Relaxed structures from a DFT study of the reaction OH* → O* + H* (decomposition of an adsorbed fragment; the group's H moves to a surface Si atom that is two bonds from its site, and its O atom bonds to a surface Si atom that is bonded to its site) at the two atoms of one dimer (Si-OH and Si-H) on otherwise clean Si(001)-2×1

They can include metastable forms and reference structures, such as a clean host or a free molecule. Learned potentials proposed many of the starting structures, and made any amorphous part.

A slab (H34OSi112), relaxed in r2SCAN+rVV10 with the first 64 atoms held:
147
Lattice="15.3748 0 0 0 15.3748 0 0 0 22.5" pbc="T T F"
H 1.922 0.789 6
H 5.766 0.789 6
H 9.609 0.789 6
H 13.453 0.789 6
H 1.922 3.055 6
H 5.766 3.055 6
H 9.609 3.055 6
H 13.453 3.055 6
H 1.922 4.633 6
H 5.766 4.633 6
H 9.609 4.633 6
H 13.453 4.633 6
H 1.922 6.899 6
H 5.766 6.899 6
H 9.609 6.899 6
H 13.453 6.899 6
H 1.922 8.476 6
H 5.766 8.476 6
H 9.609 8.476 6
H 13.453 8.476 6
H 1.922 10.742 6
H 5.766 10.742 6
H 9.609 10.742 6
H 13.453 10.742 6
H 1.922 12.32 6
H 5.766 12.32 6
H 9.609 12.32 6
H 13.453 12.32 6
H 1.922 14.586 6
H 5.766 14.586 6
H 9.609 14.586 6
H 13.453 14.586 6
Si 1.922 1.922 6.968
Si 5.766 1.922 6.968
Si 9.609 1.922 6.968
Si 13.453 1.922 6.968
Si 1.922 5.766 6.968
Si 5.766 5.766 6.968
Si 9.609 5.766 6.968
Si 13.453 5.766 6.968
Si 1.922 9.609 6.968
Si 5.766 9.609 6.968
Si 9.609 9.609 6.968
Si 13.453 9.609 6.968
Si 1.922 13.453 6.968
Si 5.766 13.453 6.968
Si 9.609 13.453 6.968
Si 13.453 13.453 6.968
Si 0 1.922 8.327
Si 3.844 1.922 8.327
Si 7.687 1.922 8.327
Si 11.531 1.922 8.327
Si 0 5.766 8.327
Si 3.844 5.766 8.327
Si 7.687 5.766 8.327
Si 11.531 5.766 8.327
Si 0 9.609 8.327
Si 3.844 9.609 8.327
Si 7.687 9.609 8.327
Si 11.531 9.609 8.327
Si 0 13.453 8.327
Si 3.844 13.453 8.327
Si 7.687 13.453 8.327
Si 11.531 13.453 8.327
Si 3.861 0 9.688
Si 7.623 0 9.682
Si 11.544 0 9.687
Si 15.31 0 9.681
Si 3.905 3.841 9.679
Si 7.674 3.843 9.687
Si 11.586 3.845 9.689
Si 15.354 3.843 9.685
Si 3.861 7.687 9.684
Si 7.63 7.687 9.678
Si 11.559 7.687 9.678
Si 15.312 7.687 9.681
Si 3.905 11.533 9.679
Si 7.674 11.532 9.687
Si 11.586 11.529 9.689
Si 15.354 11.532 9.685
Si 1.889 0 10.94
Si 9.574 0 10.943
Si 1.951 3.843 10.937
Si 1.892 7.687 10.939
Si 9.591 7.688 10.925
Si 1.951 11.532 10.937
Si 9.633 3.852 10.962
Si 9.633 11.522 10.963
Si 5.739 0 11.145
Si 13.424 0 11.141
Si 5.791 3.835 11.132
Si 13.478 3.846 11.143
Si 5.743 7.688 11.133
Si 13.432 7.687 11.143
Si 5.791 11.539 11.133
Si 13.478 11.529 11.143
Si 1.923 1.923 12.266
Si 9.607 1.919 12.278
Si 1.923 5.764 12.264
Si 9.647 5.787 12.267
Si 1.924 9.611 12.264
Si 9.645 9.588 12.268
Si 1.923 13.452 12.266
Si 9.606 13.456 12.279
Si 13.454 1.92 12.549
Si 5.758 5.759 12.529
Si 5.758 9.616 12.53
Si 13.455 13.454 12.549
Si 5.77 1.921 12.556
Si 13.448 5.764 12.552
Si 13.448 9.61 12.553
Si 5.77 13.453 12.556
Si 0.108 1.814 13.803
Si 7.794 1.801 13.822
Si 3.738 2.03 13.802
Si 11.43 2.02 13.807
Si 3.74 5.653 13.797
Si 11.419 5.718 13.802
Si 7.794 5.806 13.759
Si 0.106 5.87 13.795
Si 0.107 9.503 13.796
Si 7.793 9.564 13.762
Si 3.74 9.723 13.798
Si 11.419 9.657 13.802
Si 3.738 13.347 13.802
Si 11.43 13.355 13.808
Si 0.108 13.558 13.802
Si 7.793 13.571 13.823
Si 2.85 0.001 14.534
Si 0.993 3.844 14.536
Si 8.724 3.81 14.53
Si 2.86 7.688 14.524
Si 0.993 11.529 14.536
Si 8.722 11.56 14.531
Si 10.54 0 14.551
Si 8.491 7.683 15.034
Si 10.892 7.688 14.989
Si 10.933 3.862 15.225
Si 0.64 7.686 15.247
Si 10.932 11.513 15.224
Si 0.628 -0.001 15.261
Si 8.314 -0.001 15.289
Si 3.219 3.843 15.263
Si 3.219 11.533 15.264
H 11.384 7.688 16.398
O 7.992 7.678 16.61
H 7.057 7.566 16.794

A slab (H34OSi112), relaxed in r2SCAN+rVV10 with the first 64 atoms held:
147
Lattice="15.3748 0 0 0 15.3748 0 0 0 22.5" pbc="T T F"
H 1.922 0.789 6
H 5.766 0.789 6
H 9.609 0.789 6
H 13.453 0.789 6
H 1.922 3.055 6
H 5.766 3.055 6
H 9.609 3.055 6
H 13.453 3.055 6
H 1.922 4.633 6
H 5.766 4.633 6
H 9.609 4.633 6
H 13.453 4.633 6
H 1.922 6.899 6
H 5.766 6.899 6
H 9.609 6.899 6
H 13.453 6.899 6
H 1.922 8.476 6
H 5.766 8.476 6
H 9.609 8.476 6
H 13.453 8.476 6
H 1.922 10.742 6
H 5.766 10.742 6
H 9.609 10.742 6
H 13.453 10.742 6
H 1.922 12.32 6
H 5.766 12.32 6
H 9.609 12.32 6
H 13.453 12.32 6
H 1.922 14.586 6
H 5.766 14.586 6
H 9.609 14.586 6
H 13.453 14.586 6
Si 1.922 1.922 6.968
Si 5.766 1.922 6.968
Si 9.609 1.922 6.968
Si 13.453 1.922 6.968
Si 1.922 5.766 6.968
Si 5.766 5.766 6.968
Si 9.609 5.766 6.968
Si 13.453 5.766 6.968
Si 1.922 9.609 6.968
Si 5.766 9.609 6.968
Si 9.609 9.609 6.968
Si 13.453 9.609 6.968
Si 1.922 13.453 6.968
Si 5.766 13.453 6.968
Si 9.609 13.453 6.968
Si 13.453 13.453 6.968
Si 0 1.922 8.327
Si 3.844 1.922 8.327
Si 7.687 1.922 8.327
Si 11.531 1.922 8.327
Si 0 5.766 8.327
Si 3.844 5.766 8.327
Si 7.687 5.766 8.327
Si 11.531 5.766 8.327
Si 0 9.609 8.327
Si 3.844 9.609 8.327
Si 7.687 9.609 8.327
Si 11.531 9.609 8.327
Si 0 13.453 8.327
Si 3.844 13.453 8.327
Si 7.687 13.453 8.327
Si 11.531 13.453 8.327
Si 3.909 0 9.681
Si 7.674 0 9.685
Si 11.596 0 9.682
Si 15.357 0 9.688
Si 3.863 3.843 9.685
Si 7.631 3.845 9.688
Si 11.544 3.843 9.688
Si 15.313 3.842 9.68
Si 3.908 7.687 9.68
Si 7.662 7.687 9.678
Si 11.591 7.687 9.678
Si 15.358 7.687 9.684
Si 3.863 11.532 9.685
Si 7.631 11.53 9.688
Si 11.544 11.531 9.688
Si 15.313 11.533 9.68
Si 1.954 0 10.939
Si 9.644 0 10.941
Si 1.892 3.842 10.938
Si 1.953 7.687 10.937
Si 9.631 7.688 10.924
Si 1.891 11.532 10.938
Si 9.583 3.851 10.961
Si 9.583 11.523 10.961
Si 5.795 0 11.14
Si 13.479 0 11.147
Si 5.74 3.845 11.141
Si 13.427 3.837 11.136
Si 5.789 7.688 11.141
Si 13.477 7.688 11.136
Si 5.739 11.53 11.141
Si 13.427 11.538 11.136
Si 1.922 1.922 12.267
Si 9.61 1.918 12.277
Si 1.923 5.765 12.263
Si 9.577 5.786 12.265
Si 1.923 9.609 12.264
Si 9.577 9.588 12.266
Si 1.921 13.453 12.267
Si 9.609 13.457 12.276
Si 5.764 1.921 12.548
Si 5.774 5.763 12.549
Si 13.465 5.761 12.537
Si 5.774 9.612 12.548
Si 13.464 9.614 12.537
Si 5.764 13.454 12.548
Si 13.447 1.922 12.558
Si 13.447 13.453 12.559
Si 3.737 1.815 13.803
Si 11.421 1.804 13.821
Si 0.106 2.028 13.803
Si 7.788 2.021 13.807
Si 0.111 5.656 13.802
Si 7.802 5.721 13.8
Si 11.425 5.807 13.762
Si 3.741 5.871 13.792
Si 3.742 9.505 13.792
Si 11.425 9.569 13.763
Si 0.111 9.718 13.803
Si 7.802 9.653 13.801
Si 0.106 13.345 13.803
Si 7.789 13.353 13.806
Si 3.737 13.562 13.803
Si 11.42 13.572 13.82
Si 0.992 -0.001 14.537
Si 2.855 3.846 14.534
Si 10.491 3.814 14.537
Si 0.994 7.687 14.539
Si 2.854 11.531 14.533
Si 10.49 11.562 14.538
Si 8.676 0 14.55
Si 8.344 7.687 15.01
Si 10.755 7.688 15.017
Si 8.28 3.863 15.226
Si 8.279 11.512 15.226
Si 3.216 0.001 15.262
Si 10.902 0 15.287
Si 0.631 3.842 15.263
Si 3.224 7.688 15.251
Si 0.631 11.532 15.263
H 11.324 7.688 16.394
O 7.876 7.686 16.597
H 6.934 7.669 16.788

A slab (H34OSi112), relaxed in r2SCAN+rVV10 with the first 64 atoms held:
147
Lattice="15.3748 0 0 0 15.3748 0 0 0 22.5" pbc="T T F"
H 1.922 0.789 6
H 5.766 0.789 6
H 9.609 0.789 6
H 13.453 0.789 6
H 1.922 3.055 6
H 5.766 3.055 6
H 9.609 3.055 6
H 13.453 3.055 6
H 1.922 4.633 6
H 5.766 4.633 6
H 9.609 4.633 6
H 13.453 4.633 6
H 1.922 6.899 6
H 5.766 6.899 6
H 9.609 6.899 6
H 13.453 6.899 6
H 1.922 8.476 6
H 5.766 8.476 6
H 9.609 8.476 6
H 13.453 8.476 6
H 1.922 10.742 6
H 5.766 10.742 6
H 9.609 10.742 6
H 13.453 10.742 6
H 1.922 12.32 6
H 5.766 12.32 6
H 9.609 12.32 6
H 13.453 12.32 6
H 1.922 14.586 6
H 5.766 14.586 6
H 9.609 14.586 6
H 13.453 14.586 6
Si 1.922 1.922 6.968
Si 5.766 1.922 6.968
Si 9.609 1.922 6.968
Si 13.453 1.922 6.968
Si 1.922 5.766 6.968
Si 5.766 5.766 6.968
Si 9.609 5.766 6.968
Si 13.453 5.766 6.968
Si 1.922 9.609 6.968
Si 5.766 9.609 6.968
Si 9.609 9.609 6.968
Si 13.453 9.609 6.968
Si 1.922 13.453 6.968
Si 5.766 13.453 6.968
Si 9.609 13.453 6.968
Si 13.453 13.453 6.968
Si 0 1.922 8.327
Si 3.844 1.922 8.327
Si 7.687 1.922 8.327
Si 11.531 1.922 8.327
Si 0 5.766 8.327
Si 3.844 5.766 8.327
Si 7.687 5.766 8.327
Si 11.531 5.766 8.327
Si 0 9.609 8.327
Si 3.844 9.609 8.327
Si 7.687 9.609 8.327
Si 11.531 9.609 8.327
Si 0 13.453 8.327
Si 3.844 13.453 8.327
Si 7.687 13.453 8.327
Si 11.531 13.453 8.327
Si 3.907 0 9.682
Si 7.663 0.001 9.685
Si 3.865 3.839 9.679
Si 7.641 3.848 9.693
Si 15.328 3.84 9.667
Si 11.546 3.852 9.688
Si 3.893 7.686 9.672
Si 7.66 7.687 9.676
Si 11.581 7.688 9.687
Si 15.348 7.688 9.684
Si 3.866 11.537 9.681
Si 7.659 11.53 9.702
Si 11.558 11.524 9.688
Si 15.325 11.534 9.672
Si 11.573 15.372 9.693
Si 15.352 15.372 9.692
Si 1.898 3.837 10.935
Si 1.943 7.689 10.935
Si 9.616 7.712 10.946
Si 1.898 11.536 10.937
Si 1.952 15.372 10.941
Si 9.592 3.872 10.982
Si 9.618 11.526 10.99
Si 9.617 15.364 10.962
Si 5.739 3.815 11.132
Si 13.446 3.831 11.105
Si 5.778 7.686 11.117
Si 13.47 7.698 11.142
Si 13.45 11.539 11.121
Si 5.745 11.559 11.128
Si 5.787 15.372 11.146
Si 13.464 15.357 11.146
Si 1.927 1.921 12.267
Si 9.558 1.927 12.275
Si 1.92 5.763 12.252
Si 9.606 5.827 12.309
Si 1.918 9.611 12.259
Si 9.655 9.583 12.318
Si 1.924 13.453 12.273
Si 9.602 13.455 12.316
Si 13.479 1.921 12.522
Si 5.724 5.75 12.503
Si 13.492 5.742 12.502
Si 5.724 9.623 12.491
Si 13.455 9.632 12.534
Si 5.785 1.91 12.57
Si 13.439 13.438 12.561
Si 5.788 13.46 12.57
Si 7.734 9.758 13.729
Si 3.745 1.808 13.803
Si 7.815 1.893 13.834
Si 11.452 1.879 13.765
Si 0.114 2.027 13.8
Si 0.118 5.648 13.794
Si 7.719 5.601 13.78
Si 11.49 5.783 13.769
Si 3.724 5.866 13.789
Si 3.73 9.509 13.787
Si 0.104 9.725 13.793
Si 11.458 9.712 13.82
Si 0.101 13.334 13.801
Si 11.429 13.284 13.845
Si 7.817 13.485 13.827
Si 3.747 13.564 13.802
Si 2.853 3.832 14.534
Si 10.458 3.827 14.525
Si 0.987 7.691 14.518
Si 2.856 11.54 14.533
Si 10.47 15.283 14.537
Si 0.982 15.364 14.534
Si 8.22 7.69 14.61
Si 8.506 11.569 15.04
Si 11.201 7.733 15.07
Si 8.265 -0.001 15.199
Si 8.26 3.795 15.218
Si 3.214 7.688 15.243
Si 0.628 3.84 15.265
Si 0.633 11.527 15.263
Si 10.921 11.495 15.308
Si 3.204 15.373 15.258
O 9.576 7.687 15.501
H 11.98 7.683 16.334
H 7.81 11.493 16.359

A slab (H34OSi112), relaxed in r2SCAN+rVV10 with the first 64 atoms held:
147
Lattice="15.3748 0 0 0 15.3748 0 0 0 22.5" pbc="T T F"
H 1.922 0.789 6
H 5.766 0.789 6
H 9.609 0.789 6
H 13.453 0.789 6
H 1.922 3.055 6
H 5.766 3.055 6
H 9.609 3.055 6
H 13.453 3.055 6
H 1.922 4.633 6
H 5.766 4.633 6
H 9.609 4.633 6
H 13.453 4.633 6
H 1.922 6.899 6
H 5.766 6.899 6
H 9.609 6.899 6
H 13.453 6.899 6
H 1.922 8.476 6
H 5.766 8.476 6
H 9.609 8.476 6
H 13.453 8.476 6
H 1.922 10.742 6
H 5.766 10.742 6
H 9.609 10.742 6
H 13.453 10.742 6
H 1.922 12.32 6
H 5.766 12.32 6
H 9.609 12.32 6
H 13.453 12.32 6
H 1.922 14.586 6
H 5.766 14.586 6
H 9.609 14.586 6
H 13.453 14.586 6
Si 1.922 1.922 6.968
Si 5.766 1.922 6.968
Si 9.609 1.922 6.968
Si 13.453 1.922 6.968
Si 1.922 5.766 6.968
Si 5.766 5.766 6.968
Si 9.609 5.766 6.968
Si 13.453 5.766 6.968
Si 1.922 9.609 6.968
Si 5.766 9.609 6.968
Si 9.609 9.609 6.968
Si 13.453 9.609 6.968
Si 1.922 13.453 6.968
Si 5.766 13.453 6.968
Si 9.609 13.453 6.968
Si 13.453 13.453 6.968
Si 0 1.922 8.327
Si 3.844 1.922 8.327
Si 7.687 1.922 8.327
Si 11.531 1.922 8.327
Si 0 5.766 8.327
Si 3.844 5.766 8.327
Si 7.687 5.766 8.327
Si 11.531 5.766 8.327
Si 0 9.609 8.327
Si 3.844 9.609 8.327
Si 7.687 9.609 8.327
Si 11.531 9.609 8.327
Si 0 13.453 8.327
Si 3.844 13.453 8.327
Si 7.687 13.453 8.327
Si 11.531 13.453 8.327
Si 3.913 0 9.684
Si 11.592 0.001 9.688
Si 15.356 0.001 9.689
Si 3.854 3.84 9.679
Si 7.638 3.849 9.694
Si 11.537 3.849 9.699
Si 15.313 3.84 9.674
Si 3.9 7.687 9.676
Si 7.663 7.686 9.679
Si 11.584 7.686 9.685
Si 15.355 7.687 9.679
Si 3.858 11.535 9.676
Si 7.638 11.528 9.689
Si 11.547 11.527 9.687
Si 15.32 11.536 9.67
Si 7.679 15.372 9.691
Si 1.956 0.003 10.939
Si 1.887 3.838 10.937
Si 1.947 7.685 10.935
Si 9.621 7.664 10.944
Si 1.894 11.537 10.935
Si 9.643 0.006 10.961
Si 9.578 3.857 10.994
Si 9.589 11.512 10.971
Si 5.8 0.005 11.145
Si 13.479 0.012 11.148
Si 5.73 3.824 11.123
Si 13.435 3.826 11.127
Si 5.785 7.683 11.128
Si 13.477 7.68 11.131
Si 5.733 11.551 11.122
Si 13.44 11.553 11.118
Si 1.923 1.921 12.273
Si 9.626 1.918 12.301
Si 1.919 5.763 12.258
Si 9.613 5.802 12.335
Si 1.922 9.611 12.253
Si 9.604 9.56 12.286
Si 9.616 13.443 12.284
Si 1.925 13.456 12.265
Si 5.74 5.745 12.511
Si 13.468 5.746 12.521
Si 5.732 9.627 12.503
Si 13.495 9.63 12.497
Si 13.459 13.459 12.548
Si 5.782 1.921 12.559
Si 13.432 1.926 12.569
Si 5.771 13.458 12.554
Si 11.483 9.604 13.742
Si 3.747 1.816 13.801
Si 11.4 1.897 13.82
Si 0.099 2.032 13.801
Si 7.802 2.053 13.829
Si 0.107 5.649 13.795
Si 7.729 5.553 13.795
Si 11.464 5.718 13.789
Si 3.732 5.865 13.786
Si 3.73 9.51 13.787
Si 0.117 9.724 13.794
Si 7.737 9.771 13.763
Si 0.112 13.351 13.799
Si 7.801 13.368 13.809
Si 3.741 13.567 13.802
Si 11.444 13.597 13.823
Si 0.992 0.008 14.536
Si 8.693 0.029 14.539
Si 2.854 3.838 14.536
Si 0.99 7.683 14.519
Si 2.851 11.54 14.53
Si 10.534 11.59 14.531
Si 8.191 7.66 14.604
Si 10.753 3.826 15.02
Si 11.172 7.674 15.068
Si 10.913 0.044 15.236
Si 3.217 7.687 15.24
Si 3.217 0.005 15.261
Si 0.631 3.842 15.261
Si 8.325 3.829 15.329
Si 0.627 11.536 15.26
Si 8.319 11.54 15.253
O 9.554 7.687 15.495
H 11.959 7.72 16.327
H 11.409 3.851 16.363

A slab (H34OSi112), relaxed in r2SCAN+rVV10 with the first 64 atoms held:
147
Lattice="15.3748 0 0 0 15.3748 0 0 0 22.5" pbc="T T F"
H 1.922 0.789 6
H 5.766 0.789 6
H 9.609 0.789 6
H 13.453 0.789 6
H 1.922 3.055 6
H 5.766 3.055 6
H 9.609 3.055 6
H 13.453 3.055 6
H 1.922 4.633 6
H 5.766 4.633 6
H 9.609 4.633 6
H 13.453 4.633 6
H 1.922 6.899 6
H 5.766 6.899 6
H 9.609 6.899 6
H 13.453 6.899 6
H 1.922 8.476 6
H 5.766 8.476 6
H 9.609 8.476 6
H 13.453 8.476 6
H 1.922 10.742 6
H 5.766 10.742 6
H 9.609 10.742 6
H 13.453 10.742 6
H 1.922 12.32 6
H 5.766 12.32 6
H 9.609 12.32 6
H 13.453 12.32 6
H 1.922 14.586 6
H 5.766 14.586 6
H 9.609 14.586 6
H 13.453 14.586 6
Si 1.922 1.922 6.968
Si 5.766 1.922 6.968
Si 9.609 1.922 6.968
Si 13.453 1.922 6.968
Si 1.922 5.766 6.968
Si 5.766 5.766 6.968
Si 9.609 5.766 6.968
Si 13.453 5.766 6.968
Si 1.922 9.609 6.968
Si 5.766 9.609 6.968
Si 9.609 9.609 6.968
Si 13.453 9.609 6.968
Si 1.922 13.453 6.968
Si 5.766 13.453 6.968
Si 9.609 13.453 6.968
Si 13.453 13.453 6.968
Si 0 1.922 8.327
Si 3.844 1.922 8.327
Si 7.687 1.922 8.327
Si 11.531 1.922 8.327
Si 0 5.766 8.327
Si 3.844 5.766 8.327
Si 7.687 5.766 8.327
Si 11.531 5.766 8.327
Si 0 9.609 8.327
Si 3.844 9.609 8.327
Si 7.687 9.609 8.327
Si 11.531 9.609 8.327
Si 0 13.453 8.327
Si 3.844 13.453 8.327
Si 7.687 13.453 8.327
Si 11.531 13.453 8.327
Si 3.91 0.001 9.681
Si 7.682 0.003 9.691
Si 11.588 0 9.694
Si 3.858 3.84 9.678
Si 7.638 3.849 9.69
Si 11.544 3.849 9.693
Si 15.321 3.838 9.67
Si 3.895 7.686 9.673
Si 7.661 7.687 9.675
Si 11.582 7.688 9.688
Si 15.35 7.688 9.68
Si 3.856 11.535 9.678
Si 7.647 11.525 9.691
Si 11.552 11.525 9.692
Si 15.317 11.535 9.674
Si 15.353 15.373 9.691
Si 1.894 3.838 10.936
Si 1.944 7.689 10.933
Si 9.615 7.708 10.946
Si 1.891 11.536 10.939
Si 1.955 15.371 10.938
Si 9.584 3.867 10.983
Si 9.595 11.516 10.98
Si 9.64 15.37 10.973
Si 5.798 0.002 11.137
Si 5.734 3.825 11.125
Si 13.442 3.82 11.118
Si 5.782 7.686 11.119
Si 13.475 7.697 11.137
Si 13.444 11.546 11.129
Si 5.737 11.551 11.116
Si 13.476 15.357 11.156
Si 1.93 1.918 12.264
Si 9.617 1.934 12.298
Si 1.921 5.764 12.252
Si 9.607 5.824 12.301
Si 1.921 9.609 12.258
Si 9.662 9.58 12.32
Si 9.664 13.441 12.294
Si 1.926 13.454 12.273
Si 13.466 1.915 12.548
Si 13.497 5.743 12.495
Si 5.73 5.75 12.508
Si 5.729 9.625 12.495
Si 13.462 9.63 12.526
Si 5.772 13.459 12.544
Si 5.775 1.918 12.557
Si 13.428 13.442 12.577
Si 11.493 5.78 13.749
Si 7.742 9.753 13.736
Si 3.744 1.81 13.803
Si 11.454 1.792 13.828
Si 0.118 2.019 13.8
Si 7.8 2.023 13.826
Si 0.119 5.648 13.795
Si 7.731 5.591 13.781
Si 3.727 5.869 13.788
Si 3.733 9.508 13.786
Si 0.108 9.724 13.791
Si 11.473 9.721 13.815
Si 0.101 13.339 13.801
Si 7.813 13.395 13.775
Si 11.406 13.381 13.847
Si 3.749 13.564 13.801
Si 8.722 0.013 14.549
Si 2.853 3.836 14.532
Si 10.544 3.796 14.539
Si 0.991 7.691 14.518
Si 2.86 11.539 14.532
Si 1 15.361 14.535
Si 8.232 7.682 14.602
Si 8.587 11.547 15.047
Si 11.212 7.732 15.058
Si 3.218 7.689 15.245
Si 10.932 15.307 15.186
Si 0.631 3.836 15.261
Si 8.326 3.837 15.275
Si 0.638 11.529 15.259
Si 10.986 11.528 15.278
Si 3.226 15.373 15.265
O 9.587 7.689 15.492
H 11.991 7.672 16.322
H 7.851 11.525 16.346

A slab (H36OSi112), relaxed in r2SCAN+rVV10 with the first 64 atoms held:
149
Lattice="15.3748 0 0 0 15.3748 0 0 0 22.5" pbc="T T F"
H 1.922 0.789 6
H 5.766 0.789 6
H 9.609 0.789 6
H 13.453 0.789 6
H 1.922 3.055 6
H 5.766 3.055 6
H 9.609 3.055 6
H 13.453 3.055 6
H 1.922 4.633 6
H 5.766 4.633 6
H 9.609 4.633 6
H 13.453 4.633 6
H 1.922 6.899 6
H 5.766 6.899 6
H 9.609 6.899 6
H 13.453 6.899 6
H 1.922 8.476 6
H 5.766 8.476 6
H 9.609 8.476 6
H 13.453 8.476 6
H 1.922 10.742 6
H 5.766 10.742 6
H 9.609 10.742 6
H 13.453 10.742 6
H 1.922 12.32 6
H 5.766 12.32 6
H 9.609 12.32 6
H 13.453 12.32 6
H 1.922 14.586 6
H 5.766 14.586 6
H 9.609 14.586 6
H 13.453 14.586 6
Si 1.922 1.922 6.968
Si 5.766 1.922 6.968
Si 9.609 1.922 6.968
Si 13.453 1.922 6.968
Si 1.922 5.766 6.968
Si 5.766 5.766 6.968
Si 9.609 5.766 6.968
Si 13.453 5.766 6.968
Si 1.922 9.609 6.968
Si 5.766 9.609 6.968
Si 9.609 9.609 6.968
Si 13.453 9.609 6.968
Si 1.922 13.453 6.968
Si 5.766 13.453 6.968
Si 9.609 13.453 6.968
Si 13.453 13.453 6.968
Si 0 1.922 8.327
Si 3.844 1.922 8.327
Si 7.687 1.922 8.327
Si 11.531 1.922 8.327
Si 0 5.766 8.327
Si 3.844 5.766 8.327
Si 7.687 5.766 8.327
Si 11.531 5.766 8.327
Si 0 9.609 8.327
Si 3.844 9.609 8.327
Si 7.687 9.609 8.327
Si 11.531 9.609 8.327
Si 0 13.453 8.327
Si 3.844 13.453 8.327
Si 7.687 13.453 8.327
Si 11.531 13.453 8.327
Si 7.674 -0.001 9.686
Si 11.589 0.001 9.686
Si 15.354 0 9.688
Si 3.861 3.841 9.681
Si 7.643 3.848 9.69
Si 11.549 3.846 9.686
Si 15.318 3.84 9.675
Si 3.902 7.688 9.677
Si 7.663 7.687 9.681
Si 11.582 7.685 9.685
Si 15.356 7.687 9.682
Si 3.863 11.533 9.684
Si 7.638 11.528 9.693
Si 11.537 11.53 9.692
Si 15.317 11.535 9.675
Si 3.905 15.373 9.679
Si 1.952 -0.001 10.938
Si 1.893 3.84 10.937
Si 1.95 7.688 10.937
Si 9.624 7.679 10.946
Si 1.893 11.532 10.937
Si 9.636 0.004 10.954
Si 9.595 3.873 10.969
Si 9.582 11.508 10.985
Si 13.476 0.004 11.147
Si 5.741 3.838 11.127
Si 13.438 3.831 11.126
Si 5.782 7.69 11.131
Si 13.476 7.686 11.133
Si 5.74 11.534 11.138
Si 13.432 11.548 11.123
Si 5.791 15.366 11.133
Si 1.923 1.92 12.266
Si 9.643 1.936 12.263
Si 1.922 5.764 12.26
Si 9.608 5.796 12.307
Si 1.923 9.61 12.263
Si 9.577 9.567 12.303
Si 1.925 13.453 12.265
Si 9.611 13.453 12.291
Si 5.755 1.913 12.53
Si 5.75 5.758 12.523
Si 13.47 5.752 12.52
Si 5.763 9.615 12.538
Si 13.478 9.628 12.513
Si 13.443 1.923 12.557
Si 5.768 13.453 12.555
Si 13.452 13.456 12.555
Si 3.738 1.811 13.801
Si 11.407 1.868 13.805
Si 0.104 2.03 13.797
Si 7.794 1.955 13.754
Si 0.109 5.652 13.792
Si 7.764 5.762 13.775
Si 11.455 5.756 13.769
Si 3.735 5.871 13.79
Si 3.739 9.504 13.793
Si 11.46 9.59 13.753
Si 0.11 9.722 13.796
Si 7.773 9.656 13.81
Si 0.11 13.347 13.799
Si 7.791 13.345 13.827
Si 3.737 13.56 13.803
Si 11.431 13.578 13.828
Si 0.994 0.003 14.533
Si 2.854 3.842 14.529
Si 0.987 7.686 14.523
Si 2.855 11.53 14.535
Si 10.511 11.57 14.545
Si 8.725 15.348 14.55
Si 10.845 3.83 14.988
Si 8.437 3.851 14.995
Si 8.041 7.698 15.093
Si 11.137 7.678 15.1
Si 3.212 7.687 15.248
Si 8.3 11.503 15.228
Si 3.217 -0.001 15.264
Si 10.937 0.033 15.258
Si 0.63 3.842 15.257
Si 0.629 11.533 15.259
O 9.595 7.679 15.676
H 7.14 7.678 16.277
H 12.052 7.702 16.273
H 7.89 3.817 16.382
H 11.355 3.847 16.39
